Relaxed structures from a DFT study of the reaction SnH4(g) + H* → SnH3* + H2(g) (exchange with a surface group; the molecule's Sn atom gives one of its own H atoms to the leaving group, and takes the surface's) at a surface Si atom on H-covered Si(001)-2×1

They can include metastable forms and reference structures, such as a clean host or a free molecule. Learned potentials proposed many of the starting structures, and made any amorphous part.

A slab (H52Si112Sn), relaxed in r2SCAN+rVV10 with the first 64 atoms held:
165
Lattice="15.3748 0 0 0 15.3748 0 0 0 30" pbc="T T F"
H 1.922 0.789 6
H 5.766 0.789 6
H 9.609 0.789 6
H 13.453 0.789 6
H 1.922 3.055 6
H 5.766 3.055 6
H 9.609 3.055 6
H 13.453 3.055 6
H 1.922 4.633 6
H 5.766 4.633 6
H 9.609 4.633 6
H 13.453 4.633 6
H 1.922 6.899 6
H 5.766 6.899 6
H 9.609 6.899 6
H 13.453 6.899 6
H 1.922 8.476 6
H 5.766 8.476 6
H 9.609 8.476 6
H 13.453 8.476 6
H 1.922 10.742 6
H 5.766 10.742 6
H 9.609 10.742 6
H 13.453 10.742 6
H 1.922 12.32 6
H 5.766 12.32 6
H 9.609 12.32 6
H 13.453 12.32 6
H 1.922 14.586 6
H 5.766 14.586 6
H 9.609 14.586 6
H 13.453 14.586 6
Si 1.922 1.922 6.968
Si 5.766 1.922 6.968
Si 9.609 1.922 6.968
Si 13.453 1.922 6.968
Si 1.922 5.766 6.968
Si 5.766 5.766 6.968
Si 9.609 5.766 6.968
Si 13.453 5.766 6.968
Si 1.922 9.609 6.968
Si 5.766 9.609 6.968
Si 9.609 9.609 6.968
Si 13.453 9.609 6.968
Si 1.922 13.453 6.968
Si 5.766 13.453 6.968
Si 9.609 13.453 6.968
Si 13.453 13.453 6.968
Si 0 1.922 8.327
Si 3.844 1.922 8.327
Si 7.687 1.922 8.327
Si 11.531 1.922 8.327
Si 0 5.766 8.327
Si 3.844 5.766 8.327
Si 7.687 5.766 8.327
Si 11.531 5.766 8.327
Si 0 9.609 8.327
Si 3.844 9.609 8.327
Si 7.687 9.609 8.327
Si 11.531 9.609 8.327
Si 0 13.453 8.327
Si 3.844 13.453 8.327
Si 7.687 13.453 8.327
Si 11.531 13.453 8.327
Si 3.877 0 9.684
Si 7.654 0 9.684
Si 11.564 0.001 9.682
Si 15.343 0.001 9.683
Si 3.877 3.843 9.684
Si 7.654 3.844 9.684
Si 11.564 3.843 9.683
Si 15.342 3.843 9.683
Si 3.878 7.688 9.685
Si 7.653 7.688 9.685
Si 11.563 7.688 9.684
Si 15.343 7.687 9.683
Si 3.877 11.531 9.685
Si 7.654 11.531 9.685
Si 11.563 11.53 9.684
Si 15.343 11.531 9.684
Si 1.922 0 10.957
Si 9.609 0.001 10.956
Si 1.922 3.843 10.957
Si 9.61 3.843 10.956
Si 1.923 7.688 10.959
Si 9.608 7.689 10.959
Si 1.923 11.53 10.96
Si 9.608 11.529 10.96
Si 5.765 -0.001 11.128
Si 13.453 0.003 11.121
Si 5.765 3.844 11.126
Si 13.453 3.843 11.123
Si 5.765 7.691 11.131
Si 13.453 7.686 11.122
Si 5.765 11.529 11.13
Si 13.453 11.531 11.123
Si 1.922 1.922 12.274
Si 9.609 1.922 12.274
Si 1.921 5.765 12.272
Si 9.611 5.764 12.271
Si 1.925 9.609 12.278
Si 9.605 9.609 12.28
Si 1.921 13.453 12.273
Si 9.611 13.454 12.271
Si 5.765 1.922 12.529
Si 13.453 1.922 12.526
Si 5.765 5.766 12.528
Si 13.453 5.764 12.523
Si 5.765 9.61 12.54
Si 13.452 9.607 12.521
Si 5.765 13.451 12.53
Si 13.453 13.456 12.52
Si 0.109 1.922 13.766
Si 3.734 1.922 13.768
Si 7.797 1.922 13.768
Si 11.422 1.922 13.766
Si 0.107 5.764 13.764
Si 3.732 5.765 13.767
Si 7.799 5.764 13.763
Si 11.424 5.764 13.763
Si 0.104 9.607 13.762
Si 3.733 9.609 13.782
Si 7.796 9.609 13.785
Si 11.426 9.607 13.763
Si 0.105 13.457 13.761
Si 3.732 13.454 13.769
Si 7.8 13.455 13.765
Si 11.426 13.457 13.761
Si 0.715 0 14.986
Si 3.123 0 14.988
Si 8.408 0 14.987
Si 10.816 0 14.986
Si 0.716 3.844 14.986
Si 3.124 3.844 14.987
Si 8.407 3.844 14.986
Si 10.815 3.844 14.985
Si 0.71 7.686 14.984
Si 3.116 7.682 14.989
Si 8.415 7.679 14.988
Si 10.821 7.685 14.984
Si 0.7 11.532 14.979
Si 3.104 11.535 14.985
Si 8.426 11.539 14.982
Si 10.83 11.534 14.979
H 5.771 9.671 16.277
H 0.177 -0.002 16.378
H 3.658 0 16.382
H 11.353 -0.001 16.379
H 0.179 3.844 16.379
H 3.659 3.845 16.381
H 7.872 3.847 16.38
H 11.352 3.845 16.379
H 0.173 7.685 16.377
H 3.639 7.666 16.387
H 7.892 7.652 16.385
H 11.357 7.684 16.378
H 0.166 11.533 16.373
H 11.363 11.536 16.374
H 3.608 11.555 16.39
H 7.922 11.569 16.387
H 7.873 15.372 16.381
Sn 5.858 9.956 17.962
H 5.69 11.625 18.271
H 7.37 9.417 18.543
H 4.599 9.099 18.734

A slab (H52Si112Sn), relaxed in r2SCAN+rVV10 with the first 64 atoms held:
165
Lattice="15.3748 0 0 0 15.3748 0 0 0 30" pbc="T T F"
H 1.922 0.789 6
H 5.766 0.789 6
H 9.609 0.789 6
H 13.453 0.789 6
H 1.922 3.055 6
H 5.766 3.055 6
H 9.609 3.055 6
H 13.453 3.055 6
H 1.922 4.633 6
H 5.766 4.633 6
H 9.609 4.633 6
H 13.453 4.633 6
H 1.922 6.899 6
H 5.766 6.899 6
H 9.609 6.899 6
H 13.453 6.899 6
H 1.922 8.476 6
H 5.766 8.476 6
H 9.609 8.476 6
H 13.453 8.476 6
H 1.922 10.742 6
H 5.766 10.742 6
H 9.609 10.742 6
H 13.453 10.742 6
H 1.922 12.32 6
H 5.766 12.32 6
H 9.609 12.32 6
H 13.453 12.32 6
H 1.922 14.586 6
H 5.766 14.586 6
H 9.609 14.586 6
H 13.453 14.586 6
Si 1.922 1.922 6.968
Si 5.766 1.922 6.968
Si 9.609 1.922 6.968
Si 13.453 1.922 6.968
Si 1.922 5.766 6.968
Si 5.766 5.766 6.968
Si 9.609 5.766 6.968
Si 13.453 5.766 6.968
Si 1.922 9.609 6.968
Si 5.766 9.609 6.968
Si 9.609 9.609 6.968
Si 13.453 9.609 6.968
Si 1.922 13.453 6.968
Si 5.766 13.453 6.968
Si 9.609 13.453 6.968
Si 13.453 13.453 6.968
Si 0 1.922 8.327
Si 3.844 1.922 8.327
Si 7.687 1.922 8.327
Si 11.531 1.922 8.327
Si 0 5.766 8.327
Si 3.844 5.766 8.327
Si 7.687 5.766 8.327
Si 11.531 5.766 8.327
Si 0 9.609 8.327
Si 3.844 9.609 8.327
Si 7.687 9.609 8.327
Si 11.531 9.609 8.327
Si 0 13.453 8.327
Si 3.844 13.453 8.327
Si 7.687 13.453 8.327
Si 11.531 13.453 8.327
Si 3.877 0 9.684
Si 7.654 0 9.684
Si 11.565 -0.001 9.682
Si 15.342 0 9.683
Si 3.877 3.844 9.685
Si 7.653 3.844 9.685
Si 11.562 3.844 9.684
Si 15.343 3.844 9.684
Si 3.877 7.687 9.685
Si 7.654 7.687 9.685
Si 11.562 7.687 9.684
Si 15.343 7.687 9.684
Si 3.877 11.531 9.684
Si 7.654 11.531 9.684
Si 11.564 11.532 9.682
Si 15.343 11.531 9.683
Si 1.922 0 10.957
Si 9.61 -0.001 10.955
Si 1.923 3.845 10.959
Si 9.608 3.846 10.96
Si 1.923 7.686 10.959
Si 9.608 7.685 10.96
Si 1.922 11.531 10.957
Si 9.61 11.532 10.956
Si 5.765 0 11.126
Si 13.453 -0.001 11.123
Si 5.766 3.847 11.13
Si 13.453 3.843 11.123
Si 5.766 7.685 11.13
Si 13.453 7.688 11.123
Si 5.765 11.53 11.127
Si 13.453 11.533 11.123
Si 1.921 1.921 12.272
Si 9.612 1.92 12.269
Si 1.924 5.765 12.278
Si 9.604 5.766 12.282
Si 1.922 9.609 12.273
Si 9.612 9.611 12.27
Si 1.922 13.453 12.274
Si 9.61 13.453 12.273
Si 5.764 1.922 12.527
Si 13.453 1.92 12.523
Si 5.765 5.766 12.54
Si 13.452 5.765 12.523
Si 5.765 9.608 12.528
Si 13.454 9.612 12.522
Si 5.765 13.453 12.528
Si 13.453 13.453 12.526
Si 0.107 1.92 13.764
Si 3.733 1.921 13.767
Si 7.799 1.918 13.76
Si 11.424 1.92 13.763
Si 0.105 5.765 13.763
Si 3.733 5.765 13.781
Si 7.795 5.766 13.788
Si 11.425 5.765 13.765
Si 0.107 9.612 13.763
Si 3.733 9.609 13.769
Si 7.8 9.612 13.762
Si 11.425 9.612 13.762
Si 0.109 13.453 13.766
Si 3.734 13.453 13.768
Si 7.797 13.453 13.767
Si 11.423 13.453 13.766
Si 0.716 0 14.986
Si 3.125 0 14.987
Si 8.407 0 14.985
Si 10.815 0 14.985
Si 0.709 3.842 14.983
Si 3.115 3.839 14.988
Si 8.415 3.832 14.985
Si 10.821 3.841 14.984
Si 0.706 7.688 14.982
Si 3.111 7.691 14.987
Si 8.42 7.698 14.985
Si 10.825 7.69 14.983
Si 0.716 11.531 14.986
Si 3.124 11.531 14.988
Si 8.407 11.531 14.986
Si 10.815 11.531 14.985
H 5.797 5.815 16.309
H 0.18 0 16.379
H 3.66 0.001 16.381
H 7.87 0.004 16.379
H 11.351 0.001 16.379
H 0.173 3.841 16.377
H 3.636 3.825 16.386
H 7.894 3.795 16.382
H 11.356 3.839 16.378
H 0.17 7.689 16.376
H 3.625 7.706 16.389
H 7.907 7.736 16.386
H 11.359 7.693 16.377
H 0.179 11.53 16.379
H 3.659 11.531 16.382
H 7.871 11.528 16.38
H 11.352 11.531 16.379
Sn 5.954 5.9 18.011
H 7.589 5.666 18.439
H 5.436 7.434 18.55
H 4.993 4.683 18.724

A slab (H52Si112Sn), relaxed in r2SCAN+rVV10 with the first 64 atoms held:
165
Lattice="15.3748 0 0 0 15.3748 0 0 0 30" pbc="T T F"
H 1.922 0.789 6
H 5.766 0.789 6
H 9.609 0.789 6
H 13.453 0.789 6
H 1.922 3.055 6
H 5.766 3.055 6
H 9.609 3.055 6
H 13.453 3.055 6
H 1.922 4.633 6
H 5.766 4.633 6
H 9.609 4.633 6
H 13.453 4.633 6
H 1.922 6.899 6
H 5.766 6.899 6
H 9.609 6.899 6
H 13.453 6.899 6
H 1.922 8.476 6
H 5.766 8.476 6
H 9.609 8.476 6
H 13.453 8.476 6
H 1.922 10.742 6
H 5.766 10.742 6
H 9.609 10.742 6
H 13.453 10.742 6
H 1.922 12.32 6
H 5.766 12.32 6
H 9.609 12.32 6
H 13.453 12.32 6
H 1.922 14.586 6
H 5.766 14.586 6
H 9.609 14.586 6
H 13.453 14.586 6
Si 1.922 1.922 6.968
Si 5.766 1.922 6.968
Si 9.609 1.922 6.968
Si 13.453 1.922 6.968
Si 1.922 5.766 6.968
Si 5.766 5.766 6.968
Si 9.609 5.766 6.968
Si 13.453 5.766 6.968
Si 1.922 9.609 6.968
Si 5.766 9.609 6.968
Si 9.609 9.609 6.968
Si 13.453 9.609 6.968
Si 1.922 13.453 6.968
Si 5.766 13.453 6.968
Si 9.609 13.453 6.968
Si 13.453 13.453 6.968
Si 0 1.922 8.327
Si 3.844 1.922 8.327
Si 7.687 1.922 8.327
Si 11.531 1.922 8.327
Si 0 5.766 8.327
Si 3.844 5.766 8.327
Si 7.687 5.766 8.327
Si 11.531 5.766 8.327
Si 0 9.609 8.327
Si 3.844 9.609 8.327
Si 7.687 9.609 8.327
Si 11.531 9.609 8.327
Si 0 13.453 8.327
Si 3.844 13.453 8.327
Si 7.687 13.453 8.327
Si 11.531 13.453 8.327
Si 3.876 0 9.684
Si 7.654 0 9.683
Si 11.565 0 9.683
Si 15.342 0 9.684
Si 3.876 3.843 9.683
Si 7.653 3.843 9.683
Si 11.565 3.843 9.683
Si 15.342 3.843 9.683
Si 3.877 7.688 9.684
Si 7.655 7.688 9.685
Si 11.563 7.688 9.685
Si 15.341 7.688 9.684
Si 3.877 11.53 9.685
Si 7.655 11.53 9.685
Si 11.564 11.53 9.685
Si 15.342 11.531 9.685
Si 1.922 0 10.958
Si 9.609 0.002 10.955
Si 1.922 3.844 10.958
Si 9.609 3.842 10.954
Si 1.922 7.688 10.958
Si 9.609 7.69 10.96
Si 1.922 11.531 10.958
Si 9.609 11.529 10.961
Si 5.765 0 11.125
Si 13.453 0.001 11.125
Si 5.765 3.843 11.125
Si 13.454 3.843 11.124
Si 5.766 7.689 11.127
Si 13.452 7.689 11.127
Si 5.766 11.53 11.127
Si 13.452 11.53 11.127
Si 1.922 1.922 12.274
Si 9.609 1.922 12.273
Si 1.922 5.766 12.274
Si 9.608 5.763 12.267
Si 1.922 9.609 12.274
Si 9.609 9.61 12.284
Si 1.922 13.453 12.274
Si 9.609 13.455 12.269
Si 5.765 1.922 12.527
Si 13.453 1.922 12.527
Si 5.764 5.765 12.525
Si 13.454 5.765 12.524
Si 5.768 9.609 12.532
Si 13.451 9.609 12.532
Si 5.765 13.453 12.526
Si 13.454 13.453 12.526
Si 0.109 1.922 13.767
Si 3.734 1.922 13.767
Si 7.797 1.922 13.767
Si 11.422 1.922 13.767
Si 0.109 5.766 13.767
Si 3.734 5.766 13.767
Si 7.797 5.763 13.76
Si 11.421 5.761 13.758
Si 0.109 9.61 13.768
Si 3.734 9.609 13.768
Si 7.797 9.61 13.78
Si 11.422 9.611 13.781
Si 0.109 13.453 13.768
Si 3.735 13.453 13.767
Si 7.798 13.454 13.762
Si 11.421 13.455 13.761
Si 0.718 0 14.987
Si 3.126 0 14.987
Si 8.405 -0.001 14.985
Si 10.813 -0.001 14.985
Si 0.718 3.844 14.986
Si 3.126 3.844 14.987
Si 8.404 3.845 14.985
Si 10.812 3.845 14.984
Si 0.717 7.687 14.988
Si 3.126 7.687 14.987
Si 8.402 7.678 14.989
Si 10.812 7.676 14.983
Si 0.717 11.531 14.988
Si 3.126 11.532 14.987
Si 8.403 11.54 14.993
Si 10.813 11.541 14.992
H 0.183 0.001 16.381
H 3.662 0.002 16.381
H 0.182 3.843 16.38
H 3.661 3.844 16.38
H 7.868 3.849 16.378
H 11.348 3.852 16.378
H 11.369 7.647 16.369
H 0.181 7.688 16.382
H 3.661 7.687 16.381
H 7.854 7.653 16.376
H 0.181 11.531 16.382
H 3.661 11.532 16.381
H 7.855 11.562 16.38
H 11.364 11.567 16.379
H 7.869 15.372 16.379
H 11.348 15.373 16.379
H 9.543 9.721 17.359
Sn 10.087 9.104 18.856
H 9.67 7.453 18.959
H 11.781 9.283 18.956
H 9.34 9.97 20.122

A slab (H50Si112Sn), relaxed in r2SCAN+rVV10 with the first 64 atoms held:
163
Lattice="15.3748 0 0 0 15.3748 0 0 0 30" pbc="T T F"
H 1.922 0.789 6
H 5.766 0.789 6
H 9.609 0.789 6
H 13.453 0.789 6
H 1.922 3.055 6
H 5.766 3.055 6
H 9.609 3.055 6
H 13.453 3.055 6
H 1.922 4.633 6
H 5.766 4.633 6
H 9.609 4.633 6
H 13.453 4.633 6
H 1.922 6.899 6
H 5.766 6.899 6
H 9.609 6.899 6
H 13.453 6.899 6
H 1.922 8.476 6
H 5.766 8.476 6
H 9.609 8.476 6
H 13.453 8.476 6
H 1.922 10.742 6
H 5.766 10.742 6
H 9.609 10.742 6
H 13.453 10.742 6
H 1.922 12.32 6
H 5.766 12.32 6
H 9.609 12.32 6
H 13.453 12.32 6
H 1.922 14.586 6
H 5.766 14.586 6
H 9.609 14.586 6
H 13.453 14.586 6
Si 1.922 1.922 6.968
Si 5.766 1.922 6.968
Si 9.609 1.922 6.968
Si 13.453 1.922 6.968
Si 1.922 5.766 6.968
Si 5.766 5.766 6.968
Si 9.609 5.766 6.968
Si 13.453 5.766 6.968
Si 1.922 9.609 6.968
Si 5.766 9.609 6.968
Si 9.609 9.609 6.968
Si 13.453 9.609 6.968
Si 1.922 13.453 6.968
Si 5.766 13.453 6.968
Si 9.609 13.453 6.968
Si 13.453 13.453 6.968
Si 0 1.922 8.327
Si 3.844 1.922 8.327
Si 7.687 1.922 8.327
Si 11.531 1.922 8.327
Si 0 5.766 8.327
Si 3.844 5.766 8.327
Si 7.687 5.766 8.327
Si 11.531 5.766 8.327
Si 0 9.609 8.327
Si 3.844 9.609 8.327
Si 7.687 9.609 8.327
Si 11.531 9.609 8.327
Si 0 13.453 8.327
Si 3.844 13.453 8.327
Si 7.687 13.453 8.327
Si 11.531 13.453 8.327
Si 3.876 0 9.684
Si 7.654 0 9.684
Si 11.564 0 9.684
Si 15.341 0 9.685
Si 3.877 3.844 9.684
Si 7.654 3.844 9.684
Si 11.563 3.843 9.684
Si 15.342 3.844 9.684
Si 3.876 7.687 9.684
Si 7.654 7.687 9.684
Si 11.564 7.687 9.684
Si 15.342 7.688 9.684
Si 3.877 11.531 9.684
Si 7.654 11.531 9.684
Si 11.566 11.532 9.682
Si 15.343 11.531 9.684
Si 1.922 -0.001 10.959
Si 9.609 0.001 10.959
Si 1.922 3.843 10.958
Si 9.609 3.843 10.958
Si 1.922 7.687 10.959
Si 9.609 7.687 10.957
Si 1.923 11.53 10.959
Si 9.612 11.535 10.953
Si 5.765 0 11.126
Si 13.452 0 11.127
Si 5.766 3.844 11.127
Si 13.452 3.843 11.125
Si 5.765 7.687 11.126
Si 13.452 7.687 11.126
Si 5.766 11.53 11.127
Si 13.453 11.532 11.125
Si 1.921 1.922 12.274
Si 9.609 1.922 12.274
Si 1.92 5.765 12.274
Si 9.606 5.765 12.274
Si 1.924 9.609 12.276
Si 9.614 9.613 12.265
Si 1.922 13.452 12.275
Si 9.609 13.453 12.274
Si 5.764 1.922 12.528
Si 13.452 1.922 12.528
Si 5.764 5.767 12.53
Si 13.451 5.764 12.526
Si 5.764 9.607 12.528
Si 13.453 9.61 12.526
Si 5.764 13.453 12.528
Si 13.452 13.452 12.528
Si 0.109 1.921 13.768
Si 3.734 1.921 13.768
Si 7.796 1.922 13.767
Si 11.42 1.922 13.769
Si 0.106 5.764 13.766
Si 3.731 5.765 13.769
Si 7.795 5.767 13.77
Si 11.419 5.763 13.766
Si 0.108 9.61 13.766
Si 3.735 9.607 13.774
Si 7.803 9.609 13.753
Si 11.421 9.612 13.765
Si 0.109 13.452 13.768
Si 3.734 13.452 13.769
Si 7.795 13.453 13.767
Si 11.42 13.452 13.769
Si 0.717 -0.001 14.987
Si 3.125 -0.001 14.988
Si 8.404 0 14.987
Si 10.812 0 14.988
Si 0.716 3.843 14.987
Si 3.125 3.843 14.988
Si 8.402 3.843 14.989
Si 10.811 3.844 14.988
Si 0.711 7.686 14.984
Si 3.117 7.685 14.989
Si 8.402 7.693 14.989
Si 10.81 7.688 14.979
Si 0.718 11.53 14.988
Si 3.126 11.53 14.99
Si 8.402 11.528 14.983
Si 10.81 11.53 14.989
H 0.182 -0.001 16.381
H 3.66 0.001 16.381
H 7.868 0 16.381
H 11.347 0 16.382
H 0.18 3.844 16.381
H 3.661 3.844 16.382
H 7.867 3.838 16.383
H 11.347 3.846 16.382
H 0.175 7.686 16.378
H 3.638 7.679 16.387
H 11.341 7.689 16.375
H 0.181 11.529 16.381
H 3.661 11.533 16.384
H 7.861 11.518 16.375
H 11.345 11.528 16.383
Sn 7.505 7.847 17.394
H 5.925 8.508 17.391
H 7.455 6.316 18.158
H 8.512 8.879 18.317
